Relaxed point defects in Sc2ZnSe4 (Pnma)

Each is one defect in a periodic cell, named by the atoms that it adds and removes. Nearby atoms may have rearranged, and its site needn't be the most stable one. Unless it was free, the lattice is the bulk crystal's, which may come from another functional.

One Se vacancy (Sc24Se47Zn12), relaxed in r2SCAN:
83
Lattice="0 7.7591 -6.3939 13.4243 7.7591 -12.7879 0 7.7591 -25.5757" pbc="T T T"
Sc 10.174 21.369 -41.607
Se 11.13 19.397 -39.908
Sc 13.418 15.542 -38.355
Sc 13.301 19.472 -38.373
Se 12.236 17.486 -36.957
Se 8.949 19.399 -36.686
Zn 12.204 17.446 -34.561
Se 7.893 13.596 -33.771
Se 4.429 15.527 -33.64
Se 7.74 17.461 -33.569
Se 11.171 15.514 -33.477
Sc 9.962 17.468 -32.023
Sc 3.472 13.576 -31.934
Zn 7.903 13.573 -31.375
Se 12.237 17.497 -30.581
Se 2.263 15.541 -30.42
Se 5.658 13.591 -30.348
Se 12.432 13.577 -30.325
Se 8.984 15.515 -30.318
Zn 1.196 13.6 -29.336
Sc 10.22 13.569 -28.842
Sc 6.757 15.529 -28.805
Sc 6.686 11.652 -28.736
Zn 12.224 17.471 -28.188
Se 7.914 13.596 -27.381
Se 4.409 11.637 -27.181
Se 1.054 9.762 -27.093
Se 11.157 11.636 -27.109
Se 11.149 15.539 -27.119
Se 1.204 13.57 -26.931
Zn 5.5 9.69 -26.159
Sc 3.454 13.66 -25.491
Zn 7.899 13.584 -24.985
Se 12.381 13.591 -24.017
Se 8.965 11.65 -23.912
Se 5.649 13.575 -23.949
Se 8.965 15.519 -23.909
Se 5.46 9.714 -23.759
Zn 1.567 12.944 -23.269
Sc 6.709 11.642 -22.378
Sc 10.193 13.586 -22.435
Sc 3.275 9.561 -22.204
Se 7.91 13.583 -20.985
Se 4.414 11.624 -20.878
Se 4.507 7.744 -20.8
Se 1.039 9.689 -20.778
Se 7.763 9.711 -20.796
Se 11.159 11.647 -20.707
Zn 5.535 9.746 -19.764
Sc 9.968 9.708 -19.215
Sc 13.419 11.645 -19.176
Sc 0.016 7.752 -19.098
Zn 7.9 13.58 -18.588
Se 12.258 9.674 -17.795
Se 2.261 11.652 -17.655
Se 2.261 7.727 -17.613
Se 12.382 13.595 -17.58
Se 8.975 11.656 -17.509
Se 5.523 9.708 -17.379
Sc 6.709 7.769 -15.971
Sc 3.217 9.668 -15.975
Sc 6.695 11.661 -15.987
Zn 12.252 9.71 -15.394
Se 4.453 7.776 -14.448
Se 1.044 9.725 -14.381
Se 7.749 9.719 -14.392
Se 1.213 5.79 -14.319
Se 11.168 7.781 -14.319
Zn 5.497 9.718 -13.373
Sc 0.025 7.722 -12.872
Sc 0.033 3.919 -12.826
Sc 3.413 5.827 -12.774
Sc 9.931 9.698 -12.82
Se 2.248 7.767 -11.273
Se 5.651 5.828 -11.194
Se 8.961 7.769 -11.121
Se 5.497 9.724 -10.972
Zn 1.193 5.828 -10.189
Sc 6.686 7.766 -9.598
Se 4.431 3.88 -8.066
Se 1.184 5.841 -7.786
Se 2.256 3.909 -4.847
Sc 3.216 1.953 -3.144
